Relaxed surfaces of HfAl (Cmcm)

Miller indices refer to the conventional cell with roughly a = 3.3 Å, b = 10.8 Å, c = 4.2 Å. A slab's termination, or an adsorbate's site, needn't be the most stable one. Unless it was free, the lattice is the bulk crystal's, which may come from another functional.

A (001) slab (8 Al and 8 Hf atoms), relaxed in r2SCAN:
16
Lattice="3.2468 0 0 -1.6234 5.4048 0 0 0 29.9353" pbc="T T F"
Al 0 4.805 7.37
Hf 0 1.82 7.662
Hf 1.623 3.667 9.564
Al 1.623 0.755 9.659
Hf 0 1.776 11.768
Al 0 4.648 11.755
Al 1.623 0.762 13.902
Hf 1.623 3.647 13.89
Hf 0 1.758 16.046
Al 0 4.643 16.033
Al 1.623 0.757 18.181
Hf 1.623 3.629 18.167
Al 0 4.65 20.276
Hf 0 1.738 20.372
Hf 1.623 3.585 22.273
Al 1.623 0.6 22.566

A (010) slab (6 Al and 6 Hf atoms), relaxed in r2SCAN:
12
Lattice="3.2468 0 0 0 4.2672 0 0 0 29.6968" pbc="T T F"
Al 0 1.067 7.448
Hf 1.623 3.2 8.487
Hf 0 1.067 10.373
Al 1.623 3.2 11.389
Al 1.623 1.067 12.9
Hf 0 3.2 13.905
Hf 1.623 1.067 15.791
Al 0 3.2 16.797
Al 0 1.067 18.308
Hf 1.623 3.2 19.324
Hf 0 1.067 21.209
Al 1.623 3.2 22.249

A (111) slab (12 Al and 12 Hf atoms), relaxed in r2SCAN:
24
Lattice="5.362 0 0 0.983 5.5571 0 0 0 28.4692" pbc="T T F"
Al 5.301 1.18 7.523
Hf 2.736 2.198 7.852
Hf 5.506 3.965 8.272
Al 2.793 5.013 8.265
Al 3.524 0.57 10.022
Hf 0.869 1.561 10.217
Hf 3.5 3.395 10.601
Al 0.804 4.355 10.996
Al 1.596 0 12.481
Hf 4.273 0.971 12.794
Hf 1.599 2.803 13.247
Al 4.281 3.782 13.372
Al 5.907 4.93 15.098
Hf 2.244 0.351 15.222
Hf 4.932 2.183 15.676
Al 2.247 3.154 15.988
Al 4.022 4.357 17.474
Hf 1.326 5.316 17.868
Hf 2.974 1.593 18.252
Al 5.681 2.584 18.447
Al 2.033 3.699 20.205
Hf 4.682 4.747 20.197
Hf 1.107 0.957 20.617
Al 3.904 1.975 20.946

A (021) slab (10 Al and 10 Hf atoms), relaxed in r2SCAN:
20
Lattice="3.2468 0 0 -1.6234 6.8863 0 0 0 31.0118" pbc="T T F"
Al 0 2.786 7.473
Hf 1.623 4.946 8.575
Hf 1.623 0.873 9.074
Al 0 2.998 10.094
Al 0 5.497 10.846
Hf 0 0.725 11.883
Hf 1.623 3.519 12.399
Al 0 5.629 13.461
Al 1.623 1.253 14.196
Hf 0 3.367 15.251
Hf 1.623 6.164 15.76
Al 1.623 1.391 16.815
Al 1.623 3.901 17.551
Hf 0 6.011 18.613
Hf 0 1.919 19.129
Al 1.623 4.033 20.166
Al 1.623 6.533 20.917
Hf 1.623 1.772 21.938
Hf 0 4.584 22.437
Al 1.623 6.745 23.539

A (041) slab (14 Al and 14 Hf atoms), relaxed in r2SCAN:
28
Lattice="3.2468 0 0 -1.6234 10.1019 0 0 0 29.1517" pbc="T T F"
Hf 0 2.065 7.607
Al 1.623 7.167 7.56
Al 1.623 4.425 7.665
Hf 0 9.502 8.04
Hf 0 5.734 9.697
Al 0 0.584 10.006
Al 1.623 8.076 10.068
Hf 1.623 2.917 10.213
Hf 0 9.347 12.083
Al 0 4.205 12.197
Al 0 1.59 12.386
Hf 1.623 6.54 12.485
Hf 1.623 2.865 14.35
Al 0 7.797 14.515
Al 0 5.197 14.637
Hf 0 0.026 14.801
Hf 1.623 6.454 16.666
Al 1.623 1.301 16.766
Al 0 8.789 16.954
Hf 0 3.647 17.069
Hf 1.623 10.076 18.939
Al 1.623 2.308 19.146
Al 1.623 4.918 19.084
Hf 0 7.26 19.455
Hf 0 3.491 21.111
Hf 1.623 0.826 21.544
Al 1.623 8.568 21.486
Al 1.623 5.827 21.592

A (061) slab (14 Al and 14 Hf atoms), relaxed in r2SCAN:
28
Lattice="3.2468 0 0 -1.6234 13.8959 0 0 0 26.0499" pbc="T T F"
Al 0 0.857 7.491
Hf 0 12.396 7.769
Al 0 7.416 8.454
Hf 1.623 9.795 8.595
Al 0 4.681 8.979
Hf 1.623 2.355 9.291
Hf 1.623 13.577 10.225
Al 0 11.259 10.372
Hf 1.623 6.309 10.743
Al 0 8.69 10.803
Hf 0 3.598 11.742
Al 1.623 1.25 11.952
Hf 1.623 10.255 12.632
Al 0 12.609 12.596
Hf 0 7.572 13.418
Al 1.623 5.218 13.454
Al 1.623 2.681 14.097
Hf 0 0.333 14.308
Al 1.623 9.137 15.246
Hf 0 11.518 15.307
Al 1.623 6.568 15.678
Hf 0 4.25 15.825
Hf 1.623 1.576 16.759
Al 1.623 13.146 17.071
Hf 0 8.032 17.455
Al 1.623 10.411 17.596
Hf 1.623 5.431 18.281
Al 0 3.074 18.559

A (011) slab (14 Al and 14 Hf atoms), relaxed in r2SCAN:
28
Lattice="3.2468 0 0 0 11.6215 0 0 0 28.1989" pbc="T T F"
Hf 0 1.394 7.685
Al 0 5.996 7.827
Al 1.623 10.646 8.281
Hf 1.623 3.74 8.876
Hf 1.623 7.78 9.44
Al 1.623 1.079 9.925
Al 0 5.511 10.406
Hf 0 10.387 10.7
Hf 0 2.82 11.491
Al 0 7.701 11.8
Al 1.623 0.44 12.415
Hf 1.623 5.339 12.75
Hf 1.623 9.4 13.428
Al 1.623 2.654 13.846
Al 0 7.074 14.353
Hf 0 0.328 14.771
Hf 0 4.389 15.449
Al 0 9.288 15.784
Al 1.623 2.027 16.399
Hf 1.623 6.908 16.708
Hf 1.623 10.962 17.499
Al 1.623 4.217 17.793
Al 0 8.649 18.274
Hf 0 1.948 18.759
Hf 0 5.988 19.323
Al 0 10.704 19.918
Al 1.623 3.732 20.372
Hf 1.623 8.334 20.514

A (130) slab (14 Al and 14 Hf atoms), relaxed in r2SCAN:
28
Lattice="4.2672 0 0 0 7.2754 0 0 0 30.4882" pbc="T T F"
Al 1.067 2.469 7.545
Hf 1.067 5.694 8.113
Hf 3.2 0.799 8.192
Al 3.2 3.765 8.377
Al 1.067 0.524 9.997
Hf 1.067 3.475 10.317
Hf 3.2 5.925 10.357
Al 3.2 1.629 10.981
Al 1.067 5.619 12.3
Hf 1.067 1.317 12.852
Hf 3.2 3.79 12.866
Al 3.2 6.749 13.315
Al 1.067 3.457 14.741
Hf 1.067 6.409 15.207
Hf 3.2 1.621 15.281
Al 3.2 4.573 15.747
Al 1.067 1.281 17.173
Hf 1.067 4.24 17.622
Hf 3.2 6.713 17.636
Al 3.2 2.412 18.189
Al 1.067 6.401 19.507
Hf 1.067 2.105 20.131
Hf 3.2 4.556 20.171
Al 3.2 0.231 20.491
Al 1.067 4.265 22.111
Hf 1.067 7.231 22.296
Hf 3.2 2.337 22.375
Al 3.2 5.561 22.943

A (112) slab (14 Al and 14 Hf atoms), relaxed in r2SCAN:
28
Lattice="5.6434 0 0 -1.868 7.5423 0 0 0 26.7426" pbc="T T F"
Hf 0.849 7.27 7.734
Al 5.513 0.479 7.945
Al 0.222 4.614 8.16
Hf 2.991 5.247 8.723
Hf 1.717 2.154 9.401
Al 4.484 2.803 9.456
Al -0.677 7.008 10.016
Hf 3.981 0.153 10.485
Hf 0.797 4.758 10.992
Al 3.527 5.47 11.5
Al 0.226 2.087 11.767
Hf 3.017 2.753 12.132
Hf -0.192 7.359 12.791
Al 4.428 0.535 13.287
Al -0.653 4.594 13.456
Hf 2.099 5.311 13.951
Hf 0.758 2.375 14.61
Al 3.55 3.041 14.976
Al -1.619 7.2 15.243
Hf 2.979 0.37 15.75
Hf -0.206 4.976 16.258
Al 2.585 5.662 16.727
Al 4.935 2.325 17.286
Hf 2.058 2.974 17.342
Hf -1.083 7.423 18.02
Al 3.554 0.514 18.583
Al 3.906 4.65 18.798
Hf 1.058 5.401 19.008
